Relaxed structures: amorphous Mg57Si43 oxynitride with 40% N

A learned potential made each cell by melting and quenching, and set its density. DFT then relaxed only the atoms.

A cell of the glass (Mg21N18O26Si16), relaxed in r2SCAN:
81
Lattice="9.8292 0 0 0 9.8292 0 0 0 9.8292" pbc="T T T"
Mg 1.454 6.249 0.277
O 4.518 4.291 0.508
O 1.637 4.165 0.568
Si 2.111 0.321 0.797
O 8.975 3.031 0.935
Mg 4.347 8.156 0.98
Mg 3.207 2.797 1.264
N 8.538 8.198 1.296
Mg 7.668 4.485 1.37
N 9.343 5.522 1.46
Si 0.323 4.013 1.585
O 5.715 9.633 1.644
Mg 7.714 0.203 1.718
O 1.66 1.563 1.723
O 2.858 9.079 1.931
Si 4.79 5.021 2.014
O 4.846 6.636 2.091
O 1.239 7.149 2.13
Si 9.354 7.01 2.217
O 6.154 4.354 2.494
O 4.608 1.931 2.826
O 3.543 4.416 2.881
Si 5.496 0.604 3.095
O 0.891 3.745 3.083
Si 1.977 8.312 3.112
N 7.11 1.17 3.526
Mg 1.06 1.632 3.582
Mg 1.973 5.335 3.669
N 0.84 9.292 3.844
N 9.051 7.011 3.93
Mg 6.529 3.203 3.957
Mg 4.952 7.433 4.016
N 2.842 7.312 4.169
O 4.88 9.429 4.22
Mg 3.784 2.932 4.26
O 8.038 4.379 4.339
Si 8.002 5.958 4.787
O 9.404 1.924 4.933
O 6.417 6.434 4.852
Si 9.683 8.381 4.896
Si 8.053 0.966 4.953
O 2.472 1.788 4.994
N 8.428 9.287 5.564
N 5.245 3.462 5.679
O 2.355 5.31 5.72
Mg 3.654 0.094 5.766
Si 2.394 6.979 5.789
Mg 8.892 3.644 5.98
N 0.773 7.588 6.233
O 7.261 1.707 6.278
Mg 1.049 1.688 6.365
Mg 6.259 5.244 6.455
N 8.429 5.701 6.459
Mg 3.645 4.31 6.762
N 3.498 7.774 6.835
Si 5.834 2.381 6.892
O 2.249 0.486 7.304
N 4.848 1.062 7.356
Si 9.516 6.673 7.357
Mg 7.734 9.388 7.41
O 9.727 2.819 7.565
O 2.816 2.969 7.909
N 4.837 5.564 7.908
Mg 1.838 8.553 8.021
Si 3.345 1.414 8.128
Si 4.243 7.139 8.228
N 6.37 3.227 8.319
O 0.759 5.83 8.287
N 8.731 7.839 8.35
Mg 1.17 3.909 8.496
Mg 8.333 2.339 8.943
O 5.434 8.089 8.996
Si 5.614 4.558 9.062
Mg 5.611 0.39 9.374
N 7.873 0.368 9.367
O 3.096 7.219 9.435
Si 9.137 8.962 9.643
Mg 7.219 7.25 9.664
N 0.956 9.322 9.714
N 3.481 0.935 9.753
O 6.758 5.424 9.807

A cell of the glass (Mg22N18O27Si16), relaxed in r2SCAN:
83
Lattice="9.898 0 0 0 9.898 0 0 0 9.898" pbc="T T T"
O 8.656 9.506 0.322
O 4.021 2.933 0.638
O 1.33 6.919 0.734
Mg 7.062 0.949 0.774
N 0.89 2.556 0.948
Si 9.176 3.203 0.905
N 3.595 9.289 0.903
Mg 7.947 7.774 0.996
Si 4.797 8.084 0.986
Mg 0.123 0.631 1.322
O 6.572 5.054 1.576
Mg 4.129 1.196 1.678
O 8.43 1.939 1.663
Mg 4.039 4.574 1.811
O 4.096 6.715 1.758
O 9.172 4.441 1.917
Mg 2.328 8.11 1.883
N 6.217 8.196 1.982
Mg 0.603 5.729 2.156
O 9.14 7.225 2.43
O 5.939 0.871 2.454
Si 1.575 2.936 2.534
N 2.138 4.519 2.74
O 2.692 1.753 2.848
Mg 5.826 6.384 2.897
O 0.829 9.241 2.98
Mg 7.795 4.578 3.183
Si 6.358 9.372 3.205
Si 9.34 8.395 3.528
Mg 8.307 1.679 3.58
O 0.424 2.284 3.713
N 8.047 9.536 3.711
O 4.813 4.511 3.794
O 6.993 2.988 4.02
Mg 1.708 0.758 4.167
N 7.142 6.095 4.439
Mg 3.039 5.271 4.468
O 9.571 4.939 4.637
N 5.326 9.143 4.601
Si 5.595 3.371 4.725
N 9.538 7.651 5.057
Si 8.707 6.186 5.161
O 2.918 7.56 5.184
N 4.6 2.087 5.337
Mg 0.617 3.429 5.327
Si 5.261 0.543 5.803
O 2.519 3.94 5.76
Si 4.405 8.093 5.763
Mg 8.155 9.254 5.844
O 2.072 1.447 6.048
Si 6.44 5.73 5.973
O 6.048 4.133 6.119
O 6.806 0.789 6.371
Si 3.291 2.634 6.375
N 5.163 6.708 6.398
Mg 1.224 7.847 6.353
O 0.095 9.773 6.487
N 8.052 5.811 6.8
N 4.343 9.44 6.905
Si 0.784 1.225 7.128
N 9.667 2.559 7.069
Mg 7.477 2.352 7.729
O 7.734 8.452 7.7
N 3.576 2.689 7.998
Mg 9.542 4.34 8.025
Si 8.328 6.952 8.02
N 0.104 7.223 8.16
Mg 6.021 9.46 8.215
Mg 4.574 6.294 8.324
O 2.699 7.245 8.327
O 1.331 0.512 8.534
Mg 9.555 9.216 8.531
Mg 3.146 9.33 8.723
O 1.351 4.912 8.877
N 5.552 4.523 9
N 6.028 1.549 9.056
Si 4.914 2.878 9.064
Si 1.401 6.54 9.052
O 5.314 7.864 9.342
Mg 2.217 3.164 9.426
N 8.237 3.701 9.455
O 7.691 6.37 9.45
Si 6.963 4.826 9.879

A cell of the glass (Mg21N18O26Si16), relaxed in r2SCAN:
81
Lattice="9.8292 0 0 0 9.8292 0 0 0 9.8292" pbc="T T T"
O 9.211 5.088 0.007
N 2.831 6.218 0.096
O 5.067 7.628 0.142
Mg 8.418 0.777 0.318
Si 1.275 9.142 0.298
O 6.63 9.758 0.359
Si 8.012 6.143 0.514
O 6.596 5.426 0.74
N 1.968 2.443 0.846
Si 3.593 7.513 1.026
N 2.743 8.96 1.106
Mg 0.275 3.501 1.199
Mg 2.949 4.188 1.225
Mg 0.763 6.314 1.151
O 8.415 2.576 1.259
N 0.109 9.73 1.331
Mg 5.663 3.975 1.579
O 8.727 6.721 1.855
Mg 6.143 0.465 2.109
Mg 2.529 0.998 2.136
O 1.303 4.818 2.303
O 3.893 6.919 2.503
O 6.168 2.411 2.597
Si 7.839 2.408 2.808
O 4.136 4.253 2.804
Si 9.611 0.192 2.939
N 8.013 0.737 3.093
O 5.339 9.142 3.415
O 0.97 1.293 3.506
Mg 2.88 5.581 3.716
Mg 8.878 6.975 3.761
Mg 5.328 7.117 3.803
N 8.439 3.535 3.891
O 9.621 8.803 4.015
N 3.532 1.343 4.08
Mg 4.887 2.989 4.077
Mg 0.487 4.3 4.072
Mg 7.322 9.333 4.547
Si 4.589 0.133 4.647
N 0.871 6.282 4.696
O 7.096 7.363 4.693
Si 1.995 1.688 4.814
O 4.294 6.02 5.246
N 1.839 3.314 5.315
O 5.923 0.677 5.426
Mg 1.137 8.367 5.367
Si 7.831 3.62 5.522
N 6.141 3.949 5.451
O 3.778 8.92 5.574
O 1.515 0.546 5.955
Si 0.208 6.05 6.233
Si 5.027 4.892 6.257
N 8.69 4.935 6.341
O 8.263 2.22 6.381
Mg 7.437 6.602 6.527
Mg 4.571 7.584 6.732
N 9.381 7.584 6.758
Si 2.142 3.876 6.938
Mg 0.047 1.302 7.14
Mg 6.698 1.076 7.183
N 3.875 4.02 7.224
N 1.396 5.491 7.416
O 5.686 6.004 7.353
Mg 2.982 9.796 7.384
O 2.864 7.816 7.653
O 5.883 8.881 7.733
N 1.164 2.876 7.997
Mg 9.443 4.218 8.102
O 6.176 2.569 8.233
O 8.702 9.801 8.234
Si 9.09 8.167 8.319
N 3.627 1.555 8.441
Si 4.629 2.886 8.429
Si 1.994 6.745 8.505
O 1.413 0.379 8.829
Si 2.111 1.929 9.106
N 7.717 7.416 9.146
Mg 5.039 5.664 9.243
Si 6.305 8.479 9.248
N 0.687 7.714 9.271
O 4.538 3.825 9.812

A cell of the glass (Mg20N16O26Si15), relaxed in r2SCAN:
77
Lattice="9.6625 0 0 0 9.6625 0 0 0 9.6625" pbc="T T T"
N 0.796 3.595 0.129
Si 2.536 8.13 0.053
Si 6.119 2.204 0.341
O 3.811 7.14 0.338
N 8.019 6.145 0.535
Mg 0.405 5.615 0.702
N 2.927 1.74 0.969
Mg 8.871 0.813 1.105
Mg 6.668 4.711 1.127
Si 7.362 7.659 1.12
O 6.908 1.084 1.201
O 5.404 3.271 1.325
Si 1.583 2.732 1.377
O 2.242 8.544 1.624
O 8.538 8.643 1.778
Mg 4.129 7.842 2.235
N 0.542 1.689 2.33
O 2.341 3.846 2.34
N 6.179 7.596 2.378
Mg 3.984 2.878 2.454
O 0.463 6 2.627
Mg 0.557 7.908 2.558
Mg 2.408 0.474 2.787
Mg 6.582 9.614 2.753
N 6.68 4.929 3.209
O 4.39 0.049 3.267
Mg 8.637 5.005 3.385
Si 6.075 6.425 3.628
Mg 1.596 4.853 3.72
Si 0.541 1.994 4.018
O 4.411 6.357 4
O 1.506 8.761 4.045
N 6.618 1.073 4.388
O 4.485 2.486 4.372
N 0.057 3.564 4.374
O 2.084 1.717 4.469
Si 4.948 0.895 4.583
Mg 6.222 3.478 4.611
O 8.962 7.861 4.9
N 9.32 0.901 5.082
O 6.55 7.051 5.116
Si 0.404 9.034 5.176
O 2.659 4.864 5.286
O 8.489 5.396 5.367
Si 4.034 5.682 5.518
Si 7.708 1.239 5.662
Mg 3.033 2.872 5.759
Si 8.008 6.885 5.795
Si 9.027 3.898 5.894
O 4.463 0.291 6.012
O 5.091 4.539 6.028
N 7.638 2.905 6.236
Mg 3.115 8.678 6.541
O 3.847 6.89 6.596
O 1.086 8.749 6.637
O 7.347 0.198 6.855
N 0.295 4.138 7.268
N 8.381 6.962 7.421
Mg 6.128 3.652 7.591
Mg 0.832 6.278 7.561
N 2.492 2.328 7.805
Mg 5.651 9.617 7.834
Mg 1.277 0.654 7.858
O 2.519 5.114 8.24
Mg 8.419 8.947 8.155
Si 1.649 3.753 8.281
O 6.052 5.515 8.437
Mg 4.17 6.08 8.429
Mg 8.909 2.8 8.547
N 3.02 9.39 8.615
N 5.127 1.736 8.71
Si 7.269 6.597 8.68
O 9.327 0.86 8.859
Si 3.45 1.435 9.032
N 6.768 8.184 9.221
O 7.238 3.224 9.33
O 1.188 7.282 9.26

A cell of the glass (Mg21N18O26Si16), relaxed in r2SCAN:
81
Lattice="9.8292 0 0 0 9.8292 0 0 0 9.8292" pbc="T T T"
O 7.168 0.051 0.036
O 1.631 8.404 0.018
O 2.451 5.213 0.243
Si 8.674 3.929 0.419
Mg 8.498 1.337 0.739
O 4.234 7.01 0.941
Mg 8.689 7.161 0.882
O 3.707 2.486 1.048
Si 5.708 6.285 1.1
Mg 2.152 6.829 1.374
O 4.491 9.794 1.447
Si 6.668 3.459 1.537
Mg 6.377 9.314 1.637
Mg 2.716 3.982 1.738
O 5.603 4.73 1.742
N 6.837 7.278 1.883
Si 4.564 1.513 2.018
N 8.317 3.918 2.114
N 6.198 1.995 2.214
O 0.221 6.855 2.239
O 9.078 0.135 2.252
O 2.818 5.52 2.994
Mg 0.679 8.554 3.113
O 2.584 8.15 3.152
O 1.715 2.919 3.274
Mg 8.891 5.6 3.28
Mg 9.508 2.842 3.419
N 4.051 1.436 3.641
Si 6.534 7.485 3.61
Si 8.312 0.022 3.727
N 6.723 9.268 3.719
Si 3.344 6.836 3.812
Mg 4.275 9.272 3.818
N 4.9 7.319 4.093
Mg 6.222 1.661 4.285
Si 2.667 2.058 4.331
O 8.336 1.552 4.373
N 7.523 6.394 4.409
Mg 1.952 4.743 4.623
O 9.395 9.059 4.64
O 9.819 4.345 4.737
O 1.785 0.959 5.148
O 2.689 6.532 5.288
N 3.157 3.264 5.514
O 5.662 4.589 5.471
Mg 9.739 0.775 5.837
Si 6.928 5.68 5.782
O 4.518 9.482 5.988
Si 4.76 3.499 6.264
Mg 4.645 7.453 6.269
N 5.769 2.102 6.407
Si 9.524 4.144 6.376
Mg 2.697 0.277 6.844
N 8.052 4.849 6.786
O 6.324 6.773 6.811
Si 5.466 0.527 7.024
N 9.334 2.521 6.962
Mg 1.948 6.875 7.003
Si 2.476 3.522 7.134
N 1.222 4.754 7.093
O 1.262 8.749 7.237
O 6.986 9.732 7.299
Mg 7.347 3.022 7.625
N 4.037 3.956 7.77
N 2.052 2.046 7.929
O 3.593 7.328 7.943
O 4.463 0.475 8.339
Mg 7.627 6.264 8.252
Si 0.39 2.071 8.379
Si 7.982 9.429 8.576
N 9.523 0.507 8.71
N 8.82 7.946 8.747
Si 0.526 8.787 8.708
Mg 4.114 5.709 8.926
Mg 3.845 2.242 9.003
Mg 0.918 4.819 9.127
O 6.085 6.019 9.389
Mg 3.788 8.628 9.583
N 7.236 3.163 9.721
O 8.973 5.443 9.686
N 0.191 2.983 9.816

A cell of the glass (Mg21N18O26Si16), relaxed in r2SCAN:
81
Lattice="9.8292 0 0 0 9.8292 0 0 0 9.8292" pbc="T T T"
Mg 2.585 5.996 0.439
O 6.325 6.494 0.36
N 3.837 7.783 0.354
N 1.517 0.65 0.601
Mg 5.828 1.393 0.733
O 8.69 8.497 0.801
O 8.136 1.162 0.995
O 4.168 0.479 1.195
O 8.48 4.456 1.192
O 0.628 6.308 1.522
Mg 7.081 7.55 1.76
Si 4.112 8.682 1.787
Mg 9.78 0.111 1.942
Si 2.657 0.975 1.87
O 5.934 2.883 2.011
Mg 4.123 3.901 2.141
Mg 8.404 2.715 2.261
Si 9.28 5.402 2.26
N 2.682 2.547 2.44
O 3.355 5.678 2.355
N 5.422 8.217 2.835
N 2.724 9.226 2.781
O 8.243 6.468 2.984
Mg 1.714 6.058 3.246
N 0.255 1.83 3.314
N 0.324 4.499 3.419
Si 1.456 3.079 3.544
Si 5.875 2.682 3.666
Mg 4.635 6.223 3.76
O 9.123 9.318 3.787
N 5.555 1.069 4.082
O 7.485 2.89 4.142
N 4.967 4.036 4.188
Si 5.442 9.229 4.299
Si 0.149 0.695 4.533
Si 2.502 8.808 4.465
O 1.777 7.343 4.632
Mg 8.338 7.704 4.645
Mg 8.72 4.283 4.993
N 2.266 3.401 5.067
N 1.589 0.168 5.248
Mg 7.287 1.021 5.157
N 4.101 8.611 5.211
O 6.77 8.85 5.277
Si 3.77 4.137 5.429
N 3.942 5.859 5.818
O 7.657 5.988 5.764
O 9.107 1.154 5.893
Mg 2.624 1.709 6.199
Si 4.057 7.455 6.546
O 9.513 7.633 6.495
O 0.051 5.023 6.586
Mg 1.563 6.547 6.605
Mg 5.971 5.435 6.761
N 4.273 3.235 6.909
Si 8.794 6.218 6.93
O 6.452 1.24 7.026
Mg 0.433 9.495 6.978
O 2.709 7.985 7.33
Si 5.817 2.661 7.532
Mg 6.522 9.085 7.501
Mg 8.395 1.995 7.611
N 7.069 3.766 7.641
N 5.366 7.369 7.677
O 1.917 0.814 7.895
O 8.678 9.8 8.293
Mg 0.766 4.322 8.376
O 8.352 6.231 8.467
Si 3.868 3.676 8.643
O 0.002 2.516 8.732
O 1.301 6.17 8.714
Mg 2.774 9.115 8.997
O 5.085 2.492 9.059
N 2.362 3.243 9.149
Si 1.435 1.822 9.155
N 4.289 5.194 9.172
Si 4.976 6.764 9.3
Mg 7.26 4.865 9.467
O 6.436 9.576 9.523
Mg 9.685 7.023 9.678
Si 8.018 9.734 9.777
